Relaxed structures from a DFT study of a free-standing (101) film of 6 cation layers cut from polar orthorhombic (Pca21) Hf0.5Zr0.5O2; polar axis c, Hf and Zr in alternate planes, with 3 H2O taken up on each face and 1 × (H⁺ taken off on the positive face and H⁺ added on the negative face) per 37 Å² cell

They can include metastable forms, forms that only their symmetry keeps from distorting, and reference structures, such as a clean host or a free molecule. Many lattices were held, and may come from another functional. Learned potentials proposed many of the starting structures, and made any amorphous part.

A film (12 H, 6 Hf, 30 O and 6 Zr atoms), relaxed in r2SCAN+rVV10:
54
Lattice="5.0387 0 0 0 7.3042 0 0 0 28.2" pbc="T T F"
H 1.378 0.669 6.995
H 1.543 5.26 7.151
O 1.435 4.376 7.534
O 1.654 0.017 7.643
H 3.836 0.762 8.342
H 4.07 3.037 8.589
H 3.28 5.83 8.693
O 4.348 0.894 9.148
O 4.304 3.505 9.401
O 2.008 2.173 9.546
Zr 1.282 4.091 9.471
O 2.704 5.807 9.464
Hf 1.246 0.263 9.621
O 0.323 5.836 10.298
Zr 3.611 2.147 11.033
O 2.634 0.163 11.319
O 2.343 3.983 11.306
O 0.327 1.21 11.404
Hf 3.694 5.587 11.448
O 4.742 3.857 12.036
Zr 1.332 0.322 13.014
O 2.753 2.055 13.024
O 4.651 6.513 13.085
Hf 1.357 3.69 13.213
O 2.304 5.603 13.186
O 0.393 2.01 14.031
Zr 3.689 5.724 14.812
O 2.33 0.19 14.899
O 0.361 4.619 14.904
Hf 3.682 1.821 15.029
O 2.736 3.705 14.967
O 4.691 0.088 15.781
Zr 1.327 3.811 16.606
O 2.241 1.866 16.748
O 2.642 5.577 16.665
O 4.621 2.715 16.764
Hf 1.366 7.247 16.894
O 0.316 5.51 17.643
Zr 3.588 1.976 18.415
O 2.872 0.001 18.462
O 2.347 3.741 18.511
O 0.418 0.948 18.557
Hf 3.606 5.368 18.589
H 0.672 0.545 19.421
H 0.572 3.627 19.42
O 4.641 3.625 19.481
O 3.438 5.913 20.616
O 3.454 1.453 20.659
H 3.415 0.481 20.79
H 1.722 6.56 20.89
H 0.152 6.488 20.965
O 0.91 7.099 20.971
H 4.234 1.773 21.128
H 3.565 5.161 21.205

A film (12 H, 6 Hf, 30 O and 6 Zr atoms), relaxed in r2SCAN+rVV10:
54
Lattice="5.0387 0 0 0 7.3042 0 0 0 29.5" pbc="T T F"
H 1.41 0.678 6.993
H 1.57 5.26 7.142
O 1.456 4.379 7.528
O 1.685 0.025 7.641
H 3.854 0.756 8.338
H 4.101 3.024 8.594
H 3.303 5.834 8.692
O 4.371 0.898 9.14
O 4.328 3.505 9.4
O 2.029 2.176 9.546
Zr 1.306 4.094 9.465
O 2.725 5.81 9.461
Hf 1.266 0.266 9.617
O 0.343 5.838 10.293
Zr 3.628 2.151 11.034
O 2.653 0.166 11.317
O 2.361 3.989 11.304
O 0.345 1.213 11.401
Hf 3.715 5.591 11.446
O 4.76 3.861 12.037
Zr 1.348 0.327 13.011
O 2.768 2.06 13.023
O 4.67 6.514 13.084
Hf 1.376 3.693 13.211
O 2.321 5.607 13.189
O 0.406 2.014 14.029
Zr 3.703 5.727 14.814
O 2.344 0.202 14.9
O 0.374 4.615 14.904
Hf 3.704 1.83 15.039
O 2.751 3.707 14.968
O 4.702 0.091 15.774
Zr 1.343 3.824 16.605
O 2.655 5.58 16.655
O 2.24 1.88 16.759
O 4.636 2.709 16.785
Hf 1.387 7.245 16.874
O 0.329 5.513 17.62
O 2.861 0.008 18.426
Zr 3.568 1.977 18.434
O 2.377 3.767 18.539
O 0.407 0.926 18.573
Hf 3.649 5.405 18.617
H 0.645 3.636 19.331
H 0.645 0.498 19.404
O 4.716 3.625 19.467
O 3.792 6.125 20.53
O 3.258 1.408 20.602
H 3.422 0.421 20.72
H 4.653 3.538 21.094
H 3.666 1.925 21.33
H 4.044 5.547 21.259
O 4.428 3.399 22.057
H 0.232 3.287 22.507

A film (12 H, 6 Hf, 30 O and 6 Zr atoms), relaxed in r2SCAN+rVV10:
54
Lattice="5.0387 0 0 0 7.3042 0 0 0 28.1" pbc="T T F"
H 1.386 0.669 6.975
H 1.552 5.262 7.137
O 1.443 4.378 7.52
O 1.662 0.018 7.625
H 3.849 0.767 8.322
H 4.08 3.044 8.569
H 3.292 5.832 8.679
O 4.358 0.895 9.131
O 4.315 3.507 9.384
O 2.715 5.809 9.449
O 2.017 2.176 9.531
Zr 1.292 4.094 9.458
Hf 1.257 0.266 9.602
O 0.335 5.84 10.284
Zr 3.621 2.149 11.015
O 2.644 0.167 11.302
O 2.356 3.986 11.29
O 0.336 1.211 11.386
Hf 3.705 5.591 11.434
O 4.757 3.859 12.013
Zr 1.339 0.323 12.995
O 2.763 2.059 13.009
O 4.66 6.515 13.072
Hf 1.368 3.695 13.195
O 2.317 5.605 13.171
O 0.402 2.015 14.012
Zr 3.695 5.725 14.808
O 2.334 0.187 14.88
O 0.374 4.628 14.881
Hf 3.691 1.826 15.007
O 2.747 3.714 14.954
O 4.694 0.098 15.758
Zr 1.335 3.829 16.588
O 2.235 1.863 16.714
O 4.627 2.72 16.747
O 2.661 5.588 16.673
Hf 1.37 7.238 16.859
O 0.291 5.509 17.597
Zr 3.56 1.99 18.37
O 2.841 0.015 18.476
O 0.418 0.978 18.516
O 2.357 3.737 18.482
Hf 3.626 5.427 18.657
H 0.512 0.42 19.303
H 0.541 3.622 19.347
O 4.621 3.62 19.505
O 4.733 6.353 20.314
H 1.297 5.847 20.426
H 3.921 0.535 20.626
O 3.522 1.454 20.621
H 1.971 4.468 20.617
O 2.191 5.406 20.562
H 4.183 2.069 20.968
H 4.429 5.93 21.125
